Relaxed structures: C2/m Nb6C5(021) on P42/mnm MgF2(101)

2 cells of Nb6C5(021) on 3 of MgF2(101), with [1-12] along [1-1-1]; the film is strained by +1.8% and −3.1% in the plane and +0.8% along its normal. The learned potential PET-MAD placed the film on the substrate, for up to three pairs of terminations. DFT then relaxed up to 6 Å on each side of the interface, with the rest of the substrate held and the rest of the film rigid, and the same atoms of each slab alone.

The strained slab of C2/m Nb6C5(021) alone (40 C and 48 Nb atoms), relaxed in r2SCAN+rVV10:
88
Lattice="4.5863 5.495 0 -9.1727 5.495 0 0 0 26.88" pbc="T T F"
C 0.598 1.935 6.693
C -3.988 4.682 6.693
Nb -0.977 0.825 7.04
Nb -5.564 3.572 7.04
Nb -0.221 3.65 7.645
Nb -4.807 6.398 7.645
C -1.984 2.423 7.734
C -6.571 5.17 7.734
C -1.102 5.494 8.213
C -5.688 8.241 8.213
Nb 0.741 6.724 8.262
Nb -3.845 9.471 8.262
Nb -2.991 4.231 8.449
Nb -7.578 6.978 8.449
C -0.272 0.192 8.931
C -4.858 2.939 8.931
Nb 2.481 4.296 9.3
Nb -2.105 7.043 9.3
C 0.588 3.131 9.511
C -3.998 5.879 9.511
Nb -1.228 1.834 9.828
Nb -5.814 4.582 9.828
C 1.425 6.139 10.126
C -3.161 8.886 10.126
Nb -0.368 4.91 10.402
Nb -4.954 7.658 10.402
Nb 0.323 7.836 11.05
Nb -4.264 10.584 11.05
C 3.124 3.869 11.285
C -1.462 6.616 11.285
Nb 1.225 2.687 11.597
Nb -3.361 5.434 11.597
C -0.59 1.365 11.872
C -5.177 4.112 11.872
Nb 2.121 5.658 12.087
Nb -2.466 8.406 12.087
C 0.255 4.349 12.454
C -4.332 7.097 12.454
Nb -1.598 3.03 12.827
Nb -6.184 5.778 12.827
C 1.109 7.309 13.059
C -3.478 10.056 13.059
Nb -0.716 6.003 13.289
Nb -5.303 8.751 13.289
C -2.619 4.823 13.625
C -7.205 7.571 13.625
Nb 0.192 0.856 13.861
Nb -4.394 3.603 13.861
Nb 0.853 3.742 14.56
Nb -3.734 6.489 14.56
C -0.924 2.524 14.795
C -5.51 5.271 14.795
Nb 1.754 6.838 15.138
Nb -2.832 9.585 15.138
C -0.073 5.536 15.363
C -4.659 8.284 15.363
Nb -1.947 4.311 15.605
Nb -6.533 7.059 15.605
C -3.812 3.009 15.963
C -8.399 5.757 15.963
Nb 3.527 4.441 16.334
Nb -1.059 7.189 16.334
C 1.636 3.228 16.584
C -2.951 5.976 16.584
Nb -0.228 1.936 16.768
Nb -4.814 4.683 16.768
C 2.467 6.234 17.138
C -2.12 8.982 17.138
Nb 0.671 5.014 17.364
Nb -3.915 7.762 17.364
Nb -3.199 2.502 18.054
Nb -7.785 5.25 18.054
C -0.386 6.68 18.35
C -4.973 9.428 18.35
Nb 2.188 2.764 18.572
Nb -2.398 5.512 18.572
C 0.407 1.504 18.94
C -4.18 4.252 18.94
Nb 3.147 5.726 19.029
Nb -1.439 8.473 19.029
Nb -0.672 3.089 19.591
C 1.255 4.395 19.563
Nb -5.259 5.837 19.591
C -3.332 7.142 19.563
C -2.414 1.825 20.059
C -7.001 4.572 20.059
Nb 0.481 6.153 20.181
Nb -4.105 8.901 20.181
